Relaxed structures: amorphous Pb50Nb27Hf23 oxide

A learned potential made each cell by melting and quenching, and DFT then relaxed it at 0 K.

A cell of the glass, with its volume free (Hf9Nb10O62Pb19), relaxed in r2SCAN+rVV10:
100
Lattice="11.896 0 0 0 11.896 0 0 0 11.896" pbc="T T T"
Pb 11.254 3.366 0.017
O 0.284 0.795 0.073
O 11.341 10.105 0.447
O 2.536 5.573 0.783
Pb 1.598 10.697 0.797
O 6.415 5.378 0.916
O 8.866 3.801 0.972
O 8.961 6.419 0.99
Nb 4.459 5.152 1.104
O 6.791 1.527 1.207
O 2.1 8.213 1.212
O 11.342 5.116 1.46
O 9.388 11.763 1.554
O 4.161 3.411 1.673
O 11.24 7.586 1.672
Hf 8.667 1.874 1.817
Hf 1.044 6.398 1.942
Pb 4.627 1.263 1.978
O 10.715 2.583 2.442
Hf 9.38 5.004 2.531
Pb 6.462 7.304 2.511
Pb 10.504 9.506 2.543
Pb 7.356 10.913 2.69
O 4.574 5.993 2.786
O 0.698 10.35 2.935
O 8.161 3.402 3.354
O 1.359 4.888 3.394
O 1.659 2.28 3.6
O 8.104 6.112 3.602
O 1.188 7.559 3.645
O 8.046 0.916 3.688
Nb 0.029 3.389 3.666
O 5.35 1.986 3.888
O 10.687 4.926 4.05
Nb 1.636 9.276 4.249
O 2.769 11.205 4.31
Pb 3.312 3.964 4.366
O 5.703 10.458 4.452
Nb 6.907 2.638 4.617
O 8.406 10.174 4.571
O 6.66 7.732 4.835
O 3.367 8.862 4.887
Pb 1.037 0.672 5.078
O 11.588 2.762 5.348
O 9.883 7.497 5.334
O 6.172 4.124 5.402
Pb 0.053 6.329 5.455
Nb 8.284 6.704 5.494
Nb 4.167 10.683 5.486
Pb 9.167 0.142 5.585
O 0.579 9.389 5.706
Hf 7.002 9.457 5.876
Pb 4.288 6.913 6.101
O 4.832 0.366 6.285
O 7.382 1.732 6.288
O 2.422 5.515 6.331
O 8.479 5.261 6.617
O 2.3 1.78 6.664
O 5.128 9.438 6.816
O 7.817 8.002 7.07
O 7.618 10.976 7.106
O 2.867 10.893 7.285
O 11.789 4.9 7.592
Pb 6.635 4.112 7.701
O 2.787 8.054 7.722
Hf 6.352 0.487 7.779
Pb 0.376 2.756 7.836
Nb 3.397 0.887 7.96
O 5.033 5.655 8.034
Pb 0.752 9.395 8.037
Hf 1.774 5.926 8.159
O 4.924 2.035 8.257
O 0.242 7.281 8.26
Pb 10.13 6.159 8.457
Hf 3.974 9.475 8.624
O 4.881 11.348 8.82
O 1.891 4.035 8.968
Pb 7.685 8.556 9.35
O 5.34 8.284 9.388
O 7.301 0.903 9.469
O 2.467 1.174 9.479
Pb 9.213 1.901 9.517
O 2.922 6.376 9.824
Hf 5.069 6.278 9.901
O 10.12 11.646 10.02
O 7.141 6.363 10.111
O 7.543 3.474 10.422
O 2.729 9.147 10.371
O 9.915 8.067 10.674
Pb 2.646 3.214 10.804
O 10.023 5.27 10.765
Pb 5.907 2.088 10.861
O 4.695 4.511 10.964
O 0.649 6.823 11.41
Nb 2.583 7.546 11.4
Hf 7.959 5.103 11.5
O 9.557 1.704 11.766
Nb 10.634 6.896 11.812
O 4.415 7.097 11.821
Nb 10.583 11.797 11.783

A cell of the glass, with its volume free (Hf9Nb10O62Pb19), relaxed in r2SCAN+rVV10:
100
Lattice="11.761 0 0 0 11.761 0 0 0 11.761" pbc="T T T"
O 2.063 8.576 0.114
O 6.392 4.957 0.326
Hf 4.987 11.759 0.318
Pb 7.704 8.772 0.496
Pb 7.707 2.769 0.559
Nb 11.398 8.867 0.848
Hf 2.118 1.48 0.898
Hf 11.177 3.24 0.906
O 1.836 3.62 0.936
O 0.408 10.676 0.914
O 4.161 1.79 0.984
O 9.403 4.334 0.966
O 9.736 9.543 1.131
O 9.905 1.69 1.21
O 4.374 9.977 1.237
O 11.127 7.081 1.566
Hf 2.35 10.057 1.577
O 8.156 6.949 1.832
O 5.871 11.633 2.293
Hf 9.631 5.75 2.376
O 2.395 0.178 2.48
O 0.73 2.202 2.458
O 11.412 4.591 2.495
O 6.336 8.904 2.541
O 0.828 8.924 2.592
O 7.054 2.511 2.745
O 1.99 5.914 2.728
Nb 1.601 4.087 3.058
Pb 6.318 6.782 3.077
Pb 4.66 1.689 3.269
Nb 5.05 10.022 3.345
Hf 0.579 7.14 3.402
O 3.285 9.45 3.395
Pb 7.953 0.6 3.454
O 3.283 3.6 3.559
Pb 0.448 0.337 3.688
O 8.682 4.947 4.082
O 10.448 6.877 4.069
Pb 6.758 3.755 4.649
O 7.704 7.639 4.608
O 5.056 11.403 4.808
O 0.965 4.189 4.891
O 5.492 8.885 4.963
O 1.202 7.495 5.298
O 1.747 1.22 5.376
O 7.167 1.619 5.404
Hf 9.089 6.41 5.575
Pb 10.737 3.487 5.802
Nb 7.208 8.748 6.125
O 7.504 10.596 6.078
O 10.949 0.541 6.249
Pb 2.945 3.006 6.168
Pb 11.596 8.953 6.412
Hf 5.998 0.293 6.478
O 10.673 5.688 6.547
O 4.09 6.405 6.53
O 7.346 5.613 6.576
Pb 3.812 8.781 6.552
O 8.915 8.109 6.736
O 1.539 10.465 6.782
Pb 1.287 5.873 6.878
Nb 0.876 0.444 6.987
O 4.596 1.575 7.302
Nb 5.623 5.889 7.418
O 6.082 7.974 7.404
O 5.162 4.072 7.515
O 1.528 2.088 7.93
O 5.306 10.715 7.921
O 11.015 3.602 8.082
Pb 9.539 11.336 8.093
O 7.237 0.707 8.242
O 0.69 7.83 8.187
Pb 8.362 2.902 8.257
O 0.157 0.182 8.816
Nb 4.845 2.624 9.012
O 5.593 6.052 9.341
Pb 3.144 11.149 9.267
O 9.788 1.557 9.444
Hf 11.739 2.244 9.402
O 3.054 8.664 9.394
O 7.912 10 9.447
Pb 10.588 5.516 9.471
Nb 6.537 11.141 9.508
O 6.413 3.28 9.734
O 3.418 3.437 9.82
O 8.609 4.54 9.809
O 4.817 0.977 10.009
Nb 1.41 7.893 9.964
O 1.749 6.143 10.249
Nb 7.069 5.471 10.484
O 5.01 10.253 10.507
O 11.392 3.829 10.735
O 7.917 7.04 10.731
O 11.457 8.503 10.739
Pb 4.434 8.243 11.218
O 6.878 0.11 11.295
O 0.49 1.576 11.402
Pb 10.313 0.054 11.526
Pb 3.3 4.885 11.554
O 2.841 11.555 11.674

A cell of the glass, with its volume free (Hf9Nb10O62Pb19), relaxed in r2SCAN+rVV10:
100
Lattice="11.8074 0 0 0 11.8074 0 0 0 11.8074" pbc="T T T"
O 1.828 2.128 0.075
Pb 7.67 1.483 0.204
O 5.215 4.851 0.35
Hf 0.673 3.712 0.467
Nb 3.721 6.007 0.534
Pb 0.653 0.375 0.812
O 9.089 4.042 0.781
O 2.194 5.001 0.817
O 11.071 2.258 0.967
O 7.539 11.146 0.965
O 3.804 7.794 1.134
O 5.976 2.471 1.296
O 9.861 6.692 1.36
Nb 7.933 6.847 1.888
O 6.899 8.377 1.994
O 11.709 4.547 2.175
Nb 9.978 3.187 2.329
Nb 5.447 3.909 2.34
Pb 3.974 0.812 2.365
O 6.992 5.383 2.441
O 4.207 5.595 2.544
Nb 6.889 10.541 2.575
O 5.025 10.182 2.727
O 8.583 1.999 2.761
O 3.875 3.074 2.85
O 1.117 6.818 2.936
O 1.652 0.538 3.205
Hf 10.938 6.388 3.168
Pb 4.632 7.944 3.198
O 6.528 0.378 3.513
Pb 2.138 4.863 3.523
Pb 10.532 0.073 3.613
O 9.591 4.678 3.562
O 11.056 2.273 3.704
O 10.841 8.387 3.666
O 8.67 6.942 3.752
Pb 1.151 8.904 3.768
O 8.167 9.991 3.78
O 6.42 3.492 4.017
O 3.898 0.804 4.628
Hf 7.593 1.768 4.672
Hf 7.862 5.144 4.71
O 6.043 6.09 4.841
Nb 1.923 0.51 5.06
O 11.467 5.972 5.145
O 9.171 0.675 5.282
Pb 9.139 8.613 5.252
O 0.122 11.621 5.431
Pb 5.301 11.048 5.465
O 8.419 3.4 5.602
Pb 10.695 3.318 5.75
O 1.081 8.22 5.921
O 2.706 10.704 5.898
O 1.913 2.137 5.972
Pb 4.506 2.895 6.099
O 3.728 7.74 6.075
O 6.355 1.226 6.185
Nb 5.326 6.853 6.376
O 8.386 6.066 6.47
O 6.435 8.402 6.491
Nb 0.37 6.543 6.787
O 1.887 5.403 6.978
O 4.59 5.171 7.077
Hf 2.494 9.155 7.147
Pb 10.237 11.596 7.086
O 11.047 1.744 7.643
O 10.89 7.85 7.727
O 11.005 5.334 7.762
Pb 1.248 3.231 7.987
O 6.499 10.943 7.973
Hf 9.332 6.521 8.236
O 5.143 2.287 8.263
O 1.151 10.304 8.263
Nb 6.551 0.987 8.429
O 8.32 1.494 8.423
O 5.251 7.049 8.436
O 1.809 7.48 8.4
Hf 6.109 9.011 8.443
O 4.071 9.454 8.377
Hf 3.308 5.961 8.511
O 7.953 7.993 8.813
O 2.411 1.339 8.869
O 2.996 4.252 9.372
Pb 10.063 2.378 9.547
Nb 1.371 11.744 9.488
O 8.701 5.043 9.584
Pb 0.137 8.414 9.714
Pb 6.437 5.506 10.068
O 11.544 0.436 10.201
O 10.163 7.138 10.197
O 6.259 0.873 10.259
Pb 3.938 2.396 10.365
O 3.635 6.64 10.532
O 6.101 9.069 10.478
O 11.44 4.592 10.888
Pb 8.275 8.872 10.931
Pb 3.897 9.143 10.906
O 2.242 11.117 10.95
Hf 9.71 5.521 11.325
O 7.752 6.631 11.714

A cell of the glass, with its volume free (Hf8Nb10O60Pb19), relaxed in r2SCAN+rVV10:
97
Lattice="11.5293 0 0 0 11.5293 0 0 0 11.5293" pbc="T T T"
O 5.573 6.62 0.039
Pb 4.874 1.068 0.223
O 11.105 1.795 0.201
O 1.967 10.867 0.181
O 0.294 8.494 0.298
O 9.946 6.697 0.668
Pb 1.398 6.461 0.756
O 9.176 9.555 0.822
Pb 6.663 9.093 0.989
O 1.999 1.926 1.259
O 11.038 4.226 1.306
O 4.833 10.586 1.627
Nb 0.498 2.788 2.079
Pb 2.842 9.871 2.2
Pb 10.987 10.539 2.439
Pb 4.549 4.067 2.483
O 6.839 4.336 2.458
O 6.19 1.389 2.607
Pb 8.306 2.622 2.621
Pb 10.425 6.348 2.892
O 7.014 10.065 3.039
O 1.486 3.912 3.147
O 11.079 1.658 3.238
O 8.411 7.186 3.223
Nb 5.654 11.348 3.359
O 5.18 6.024 3.546
O 11.314 8.576 3.802
O 3.762 0.025 3.863
O 9.144 4.564 3.923
Hf 7.261 5.706 3.914
O 4.545 8.961 3.94
O 9.471 11.04 3.897
Pb 2.625 1.79 4.614
O 4.337 3.22 4.555
Nb 4.709 7.405 4.845
Pb 8.281 9.275 4.752
O 0.473 11.029 4.825
O 8.482 2.007 4.873
O 6.235 0 5.248
Hf 10.4 0.817 5.209
Pb 1.097 5.176 5.327
O 3.068 6.454 5.33
O 6.571 7.198 5.307
Nb 0.44 9.207 5.443
O 7.265 4.558 5.601
O 10.801 2.831 5.683
Nb 9.173 3.912 5.815
O 2.264 9.144 5.898
O 0.637 7.301 6.249
Pb 4.1 10.549 6.349
Hf 7.41 1.184 6.393
Pb 5.039 4.348 6.356
O 10.038 5.337 6.535
O 9.028 0.002 6.6
O 4.556 8.033 6.755
O 10.669 9.362 6.82
O 3.007 1.233 6.918
O 11.352 0.613 7.143
O 5.834 2.417 7.208
Hf 2.602 7.444 7.242
O 8.453 2.904 7.383
Pb 0.984 2.406 7.48
O 1.607 5.612 7.807
O 7.242 9.491 7.792
Pb 6.602 7.346 7.867
Pb 10.943 6.795 8.127
Hf 10.385 10.749 8.273
O 7.327 0.838 8.432
O 3.446 3.625 8.443
Hf 4.242 1.735 8.467
O 5.031 11.3 8.524
O 2.014 8.668 8.699
O 3.763 6.458 8.797
Nb 7.271 2.934 9.045
Nb 6.742 10.686 9.116
O 7.109 4.763 9.18
Nb 2.351 4.826 9.491
O 10.848 9.006 9.564
O 8.887 10.859 9.602
O 0.408 11.328 9.646
O 5.41 8.668 9.721
O 5.656 2.391 9.893
O 1.277 3.172 9.988
O 3.182 1.209 10.067
O 8.359 7.605 10.245
O 0.742 5.822 10.258
O 8.414 2.559 10.444
Nb 4.31 7.346 10.43
Hf 1.258 9.487 10.364
Pb 10.651 3.932 10.654
Hf 1.38 1.145 10.972
O 3.247 5.387 11.026
O 6.595 10.996 11.04
Nb 9.848 8.283 11.187
Pb 7.597 5.64 11.315
O 2.93 8.255 11.356
Pb 8.929 0.524 11.509

A cell of the glass, with its volume free (Hf9Nb10O61Pb18), relaxed in r2SCAN+rVV10:
98
Lattice="11.8407 0 0 0 11.8407 0 0 0 11.8407" pbc="T T T"
Nb 1.64 0.782 0.263
Hf 9.646 2.259 0.347
O 7.71 3.054 0.309
Pb 4.208 5.397 0.539
Nb 5.014 10.86 0.552
Hf 8.153 4.996 0.673
O 2.163 6.484 0.685
O 5.992 0.506 0.772
Pb 11.41 6.002 0.895
O 8.211 7.139 0.914
O 5.209 7.452 0.865
O 3.158 11.51 0.934
Pb 8.442 10.876 1.042
O 0.03 8.554 1.114
O 9.922 3.944 1.402
O 10.048 1.122 1.951
O 1.287 1.563 1.985
O 0.545 11.007 1.999
O 5.05 9.977 2.2
O 9.415 8.945 2.453
O 7.782 5.246 2.635
Nb 11.194 9.467 2.685
Hf 8.454 7.164 2.942
Hf 4.709 7.989 2.863
O 2.79 8.585 2.945
O 4.077 6.084 3.047
Nb 11.559 0.69 3.069
Pb 1.828 6.593 3.125
Pb 2.801 10.869 3.175
O 10.187 6.24 3.527
O 6.681 7.832 3.519
Pb 9.612 3.923 3.831
O 10.607 11.055 3.772
O 3.533 1.825 3.908
O 11.749 8.323 3.947
O 11.692 2.427 3.983
Pb 4.66 3.962 4.183
O 1.143 0.314 4.545
Nb 1.885 2.354 4.499
O 2.271 4.194 4.517
O 4.819 8.447 4.977
O 8.611 7.67 5.184
Hf 10.614 7.097 5.366
O 7.55 2.414 5.544
Nb 6.613 8.035 5.563
O 10.631 5.125 5.938
O 0.751 7.069 6.043
Pb 4.56 10.721 6.195
O 11.044 9.091 6.3
O 1.89 2.132 6.364
O 4.899 3.392 6.463
O 6.722 9.603 6.559
O 6.24 6.666 6.696
Pb 0.698 0.17 6.827
Nb 6.323 2.254 6.846
Pb 0.931 4.96 6.882
O 5.692 0.54 7.291
Pb 9.468 3.654 7.539
Nb 0.521 8.326 7.582
O 1.839 9.621 7.551
Pb 9.376 9.344 7.743
O 10.395 7.259 7.81
Pb 4.171 7.323 8.054
O 4.311 9.673 8.176
O 2.546 0.181 8.256
O 7.165 2.936 8.399
Pb 3.049 2.301 8.48
O 1.351 6.835 8.493
O 8.535 5.424 8.578
O 0.75 2.402 8.797
O 11.153 4.781 8.818
Pb 6.332 5.178 8.882
O 11.392 9.444 9.016
Pb 6.308 10.124 9.12
Hf 2.747 10.385 9.397
O 5.9 7.874 9.543
Nb 9.791 6.504 9.571
Pb 10.443 0.178 9.903
Nb 11.732 3.415 10.041
O 3.636 6 10.076
O 8.618 7.83 10.058
O 9.897 2.876 10.178
O 2.018 8.687 10.373
Hf 1.838 6.594 10.534
O 4.373 10.796 10.523
O 11.508 7.246 10.626
Pb 6.607 1.781 10.735
O 1.188 11.122 10.791
O 0.9 4.686 10.986
O 2.594 1.887 11.114
Hf 0.057 9.281 11.058
O 8.583 0.712 11.189
O 9.667 5.437 11.168
O 6.702 5.582 11.18
Hf 6.739 7.677 11.385
O 11.623 1.661 11.462
O 10.306 10.437 11.485
O 6.599 9.731 11.709

A cell of the glass, with its volume free (Hf8Nb10O60Pb19), relaxed in r2SCAN+rVV10:
97
Lattice="11.6289 0 0 0 11.6289 0 0 0 11.6289" pbc="T T T"
Nb 6.297 7.455 0.118
O 10.025 8.332 0.103
Hf 9.723 3.614 0.284
O 7.455 3.351 0.412
Pb 2.427 7.157 0.436
O 3.104 4.957 0.527
O 0.151 0.41 0.675
O 7.129 0.352 0.848
O 2.141 2.119 0.828
O 6.957 9.027 0.786
O 9.652 5.501 1.131
Pb 2.491 10.685 1.102
Nb 6.336 2.034 1.212
O 5.679 6.388 1.5
Nb 10.305 7.218 1.488
O 4.611 3.075 1.63
O 0.499 7.103 1.845
O 4.299 0.472 1.875
O 10.316 2.467 1.91
Pb 8.217 10.361 2.248
Hf 4.23 5.014 2.347
Nb 11.505 1.08 2.458
O 4.025 9.621 2.525
O 3.08 6.589 2.696
Hf 2.901 1.977 2.767
O 1.761 0.123 2.852
O 9.29 7.952 2.866
O 6.728 2.222 3.019
O 10.383 0.036 3.431
O 3.01 3.876 3.501
Pb 7.641 5.634 3.462
O 0.925 2.281 3.613
Nb 4.728 11.091 3.609
Pb 1.173 5.589 3.652
O 6.532 10.793 3.693
O 5.553 4.996 3.88
Pb 4.473 7.88 4.12
O 4.105 1.26 4.278
O 7.197 7.369 4.919
Pb 9.091 1.508 4.962
Pb 5.629 2.919 4.951
O 10.433 6.309 5.022
O 2.077 7.387 4.964
O 4.058 10.22 5.131
Pb 9.366 8.297 5.177
O 10.316 3.471 5.436
Pb 1.772 10.079 5.433
O 7.819 4.784 5.778
Pb 0.867 2.519 5.913
Nb 9.691 5.096 6.221
O 10.819 0.76 6.286
O 1.977 4.881 6.467
O 7.217 1.142 6.64
O 4.473 6.59 6.582
Nb 2.398 6.662 6.637
Hf 6.709 6.518 6.728
O 1.7 0.106 7.041
O 8.682 6.862 7.186
O 2.765 8.684 7.329
O 0.038 9.592 7.278
O 0.81 7.092 7.647
Pb 7.746 9.823 7.714
O 4.565 1.723 7.788
O 10.559 4.822 7.83
Nb 11.345 11.393 7.839
O 6.14 8.116 7.903
Pb 4.229 4.346 8.076
Nb 6.286 1.218 8.191
O 6.521 5.113 8.218
O 9.585 11.473 8.524
Hf 4.246 8.026 8.625
Pb 9.567 2.5 8.687
O 3.206 6.362 8.797
Pb 2.861 0.478 8.862
Nb 1.172 8.708 8.898
O 6.257 11.145 8.993
O 0.418 1.13 9.095
O 7.194 2.496 9.219
Pb 0.822 5.203 9.224
Pb 9.473 7.055 9.502
O 8.516 9.059 9.553
O 2.837 9.201 9.698
O 0.194 10.17 9.657
O 2.336 2.713 9.887
Hf 7.007 4.414 10.039
O 9.029 4.321 10.105
O 0.699 7.419 10.184
O 5.013 4.254 10.302
O 4.943 7.943 10.604
O 7.415 6.351 10.741
Pb 9.742 10.59 10.747
O 10.095 1.897 10.798
Hf 0.581 1.982 10.973
O 5.108 1.653 11.198
Hf 3.647 3.167 11.335
O 0.021 3.871 11.309
Pb 5.465 10.931 11.283
